Relaxed structures: I-43d Bi4Si3O12(110) on I-42d SiO2(100)

1 cell of Bi4Si3O12(110) on 2 of SiO2(100), with [1-1-1] along [011]; the film is strained by +0.8% and −4.6% in the plane and +1.2% along its normal. The learned potential PET-MAD placed the film on the substrate, for up to three pairs of terminations. DFT then relaxed up to 6 Å on each side of the interface, with the rest of the substrate held and the rest of the film rigid, and the same atoms of each slab alone.

The interface (20 Bi, 124 O and 47 Si atoms), relaxed in r2SCAN+rVV10:
191
Lattice="4.8856 7.2981 0 -4.8856 7.2981 0 0 0 51.84" pbc="T T F"
O -0.798 8.055 6.766
O 4.088 8.055 6.766
O 1.067 2.741 7.441
O 1.067 10.04 7.441
Si -0.168 1.635 7.825
Si -0.168 8.933 7.825
Si 2.17 3.279 8.404
Si 2.17 10.577 8.404
O -1.26 2.753 8.553
O -1.26 10.051 8.553
O 0.542 1.015 9.202
O -3.023 4.591 9.224
O 1.863 4.591 9.224
O 0.542 8.313 9.202
O -1.142 6.358 9.881
O 3.744 6.358 9.881
Si -2.396 5.525 10.433
Si 2.489 5.525 10.433
Si -4.845 7.345 10.388
Si 0.041 7.345 10.388
O -3.594 6.47 10.924
O 1.292 6.47 10.924
O -0.528 0.913 11.629
O -1.917 4.554 11.621
O 2.968 4.554 11.621
O -0.528 8.211 11.629
O 1.221 2.737 12.327
O 1.221 10.035 12.327
Si 0 1.824 12.855
Si -2.443 3.649 12.855
Si 2.443 3.649 12.855
Si 0 9.123 12.855
O -1.221 2.737 13.382
O -1.221 10.035 13.382
O 0.527 0.912 14.076
O -2.97 4.561 14.076
O 1.916 4.561 14.076
O 0.527 8.21 14.076
O -1.221 6.386 14.77
O 3.664 6.386 14.77
Si 0 0 15.297
Si -2.443 5.474 15.297
Si 2.443 5.474 15.297
Si 0 7.298 15.297
O -3.664 6.386 15.825
O 1.221 6.386 15.825
O -0.527 0.912 16.519
O -1.916 4.561 16.519
O 2.97 4.561 16.519
O -0.527 8.21 16.519
O 1.221 2.737 17.213
O 1.221 10.035 17.213
Si 0 1.824 17.74
Si -2.443 3.649 17.74
Si 2.443 3.649 17.74
Si 0 9.123 17.74
O -1.221 2.737 18.267
O -1.221 10.035 18.267
O 0.527 0.912 18.962
O -2.97 4.561 18.962
O 1.916 4.561 18.962
O 0.527 8.21 18.962
O -1.221 6.386 19.656
O 3.664 6.386 19.656
Si 0 0 20.183
Si -2.443 5.474 20.183
Si 2.443 5.474 20.183
Si 0 7.298 20.183
O -3.658 6.395 20.731
O 1.215 6.373 20.692
O -1.858 4.547 21.36
O 2.893 4.526 21.411
O 4.239 8.179 21.353
O -0.371 8.224 21.481
O 1.186 2.576 22.02
O 1.136 10.292 22.229
Si -0.078 1.748 22.574
Si 2.324 3.577 22.588
Si -2.374 3.725 22.643
Si 0.01 9.226 22.709
O -1.257 2.677 23.13
O -1.329 10.008 23.153
O 0.317 0.768 23.786
O 1.618 4.402 23.79
O -2.498 4.734 23.874
O 0.614 8.54 24.049
O 3.638 5.898 24.253
O -1.247 6.957 24.781
Si -0.161 14.235 24.821
Si 2.301 5.266 24.994
Si -2.243 5.714 25.112
Si 0.171 7.59 25.285
O -3.703 6.313 25.409
O 1.285 6.442 25.451
O 4.067 7.57 26.15
O 2.654 4.313 26.226
O -1.752 5.091 26.491
O -0.116 8.342 26.738
Bi -0.935 3.105 26.847
O 2.024 9.646 26.794
Si 4.255 7.176 27.723
Si 0.753 9.422 27.756
Bi -2.413 7.519 27.856
O 0.421 4.657 28.164
O -4.21 6.287 28.191
O -0.103 10.736 28.153
O -0.29 1.355 28.307
Bi 2.663 4.323 28.349
O 2.958 6.457 28.311
O -1.673 3.523 29.03
O -1.61 6.18 29.202
O 1.111 8.69 29.186
Si -0.705 4.818 29.296
O -2.504 8.736 29.592
Bi 3.128 8.703 30.123
Bi 0.918 12.319 30.161
O -1.126 12.419 30.696
O -0.167 5.019 30.805
Si -3.278 8.494 31.014
O -3.89 6.968 31.127
O 0.389 2.234 31.234
Bi -0.133 7.481 31.317
O 1.999 6.962 31.479
O 2.728 10.115 31.746
Si 2.849 5.653 31.948
O -2.162 8.597 32.201
O 1.968 4.38 32.418
Bi -0.11 3.876 32.615
O 0.406 9.171 32.657
O 1.038 11.763 32.654
Si 1.597 10.249 32.879
O -0.262 6.371 33.208
O 3.653 6.117 33.297
Bi -4.032 6.347 33.787
Bi -1.59 9.994 33.81
O 1.211 2.461 34.296
O 2.181 10.022 34.385
Si -0.845 6.597 34.714
O -2.04 5.521 34.934
O -1.405 8.111 34.94
Bi 2.333 7.525 34.979
O -0.475 0.73 35.177
O 0.316 12.269 35.432
Si 0.374 2.041 35.625
O 0.325 6.367 35.813
O -0.453 3.37 36.066
Bi -2.551 3.854 36.28
O -1.481 10.593 36.323
O 2.877 5.901 36.352
Si -0.851 12.079 36.544
O 2.201 8.642 36.879
O -3.68 8.879 36.946
Bi -1.587 8.689 37.444
Bi 0.853 5.038 37.477
O -1.238 5.229 37.976
O -0.248 12.292 38.043
Si 1.595 8.43 38.377
Bi -0.107 0.206 38.637
O 0.962 6.945 38.596
O 0.439 9.551 38.567
O -2.897 7.018 38.852
O -2.117 10.018 39.107
Si -2.042 5.728 39.313
O 2.782 8.64 39.45
O -2.895 4.425 39.774
O 0.86 4.322 39.928
Bi -0.123 11.156 39.947
O 0.498 1.712 40.087
Si 1.592 2.891 40.211
O 4.183 6.344 40.392
O -1.2 6.171 40.682
Bi -1.582 2.838 40.988
Bi 1.056 6.263 41.123
O 1.277 9.76 41.604
O -2.559 10.177 41.667
Si 4.333 6.602 42.006
O 4.016 8.179 42.413
O -4.01 6.047 42.491
Bi -2.183 7.229 42.539
O 0.011 7.729 42.472
O 3.102 5.719 42.644
O 0.522 4.876 42.722
Si 0.638 9.151 42.992
O -1.64 3.415 43.221
Bi 2.542 3.869 43.54
O -0.518 10.098 43.558
Si -0.654 4.605 43.84
O -1.54 5.931 44.032
O 1.646 8.748 44.203
Bi 3.674 9.04 44.439
O -0.023 3.754 45.053

The strained slab of I-43d Bi4Si3O12(110) alone (20 Bi, 60 O and 15 Si atoms), relaxed in r2SCAN+rVV10:
95
Lattice="4.8856 7.2981 0 -4.8856 7.2981 0 0 0 32" pbc="T T F"
O 0.009 0.318 6.601
Bi -1.221 2.343 7.195
O 1.649 9.954 7.456
O 3.35 5.432 7.599
Si 4.227 6.77 7.795
Bi -2.355 7.507 8.097
O -0.525 8.582 8.068
O 3.223 7.952 8.398
Si 0.627 9.533 8.648
O 0.501 13.818 8.937
O -1.768 5.648 8.952
Bi 2.685 4.142 9.091
O -0.806 3.197 9.191
O 0.889 5.357 9.182
O -0.018 10.945 9.188
Si -0.544 4.781 9.617
O -2.531 8.46 9.994
O 1.284 8.931 10.03
Bi 1.035 12.414 10.519
Bi 3.299 8.524 10.648
O -1.228 12.497 10.948
O -0.727 5.011 11.225
Si -3.285 8.46 11.44
O 0.533 2.365 11.539
O -4.051 7.043 11.715
Bi -0.133 7.518 11.684
O 1.994 6.972 11.881
O 2.789 9.991 12.19
Si 2.832 5.65 12.326
O -2.113 8.594 12.562
O 1.963 4.372 12.786
Bi -0.115 3.868 12.982
O 0.4 9.163 13.024
O 1.032 11.755 13.021
Si 1.592 10.241 13.246
O -0.267 6.362 13.576
O 3.647 6.109 13.665
Bi -4.037 6.338 14.154
Bi -1.595 9.986 14.177
O 1.205 2.453 14.663
O 2.176 10.014 14.752
Si -0.85 6.589 15.081
O -2.045 5.512 15.301
Bi 2.327 7.517 15.346
O -1.41 8.103 15.307
O -0.48 0.721 15.544
O 0.311 12.261 15.799
Si 0.368 2.032 15.992
O 0.32 6.358 16.18
O -0.458 3.362 16.433
Bi -2.556 3.845 16.648
O 2.871 5.893 16.72
O -1.486 10.585 16.69
Si -0.857 12.071 16.911
O 2.196 8.634 17.246
O -3.685 8.87 17.313
Bi 0.848 5.03 17.844
Bi -1.593 8.681 17.812
O -1.243 5.221 18.343
O -0.253 12.284 18.411
Si 1.589 8.422 18.745
O 0.433 9.542 18.934
Bi -0.112 0.198 19.005
O 0.957 6.937 18.964
O -2.902 7.01 19.22
O -2.122 10.01 19.475
Si -2.048 5.72 19.68
O 2.777 8.632 19.818
O -2.901 4.417 20.141
O 0.855 4.313 20.295
Bi -0.128 11.148 20.314
O 0.493 1.704 20.454
Si 1.587 2.883 20.578
O 4.178 6.336 20.76
O -1.206 6.163 21.05
Bi -1.587 2.83 21.355
Bi 1.051 6.255 21.49
O 1.272 9.752 21.971
O -2.564 10.169 22.034
Si 4.327 6.594 22.373
O 0.006 7.721 22.839
O 4.011 8.171 22.78
O -4.016 6.039 22.858
Bi -2.188 7.221 22.907
O 3.096 5.711 23.012
O 0.517 4.868 23.089
Si 0.632 9.143 23.359
O -1.645 3.407 23.588
Bi 2.537 3.861 23.907
O -0.523 10.089 23.925
Si -0.659 4.597 24.207
O -1.545 5.923 24.399
O 1.641 8.74 24.57
Bi 3.668 9.031 24.806
O -0.029 3.746 25.42
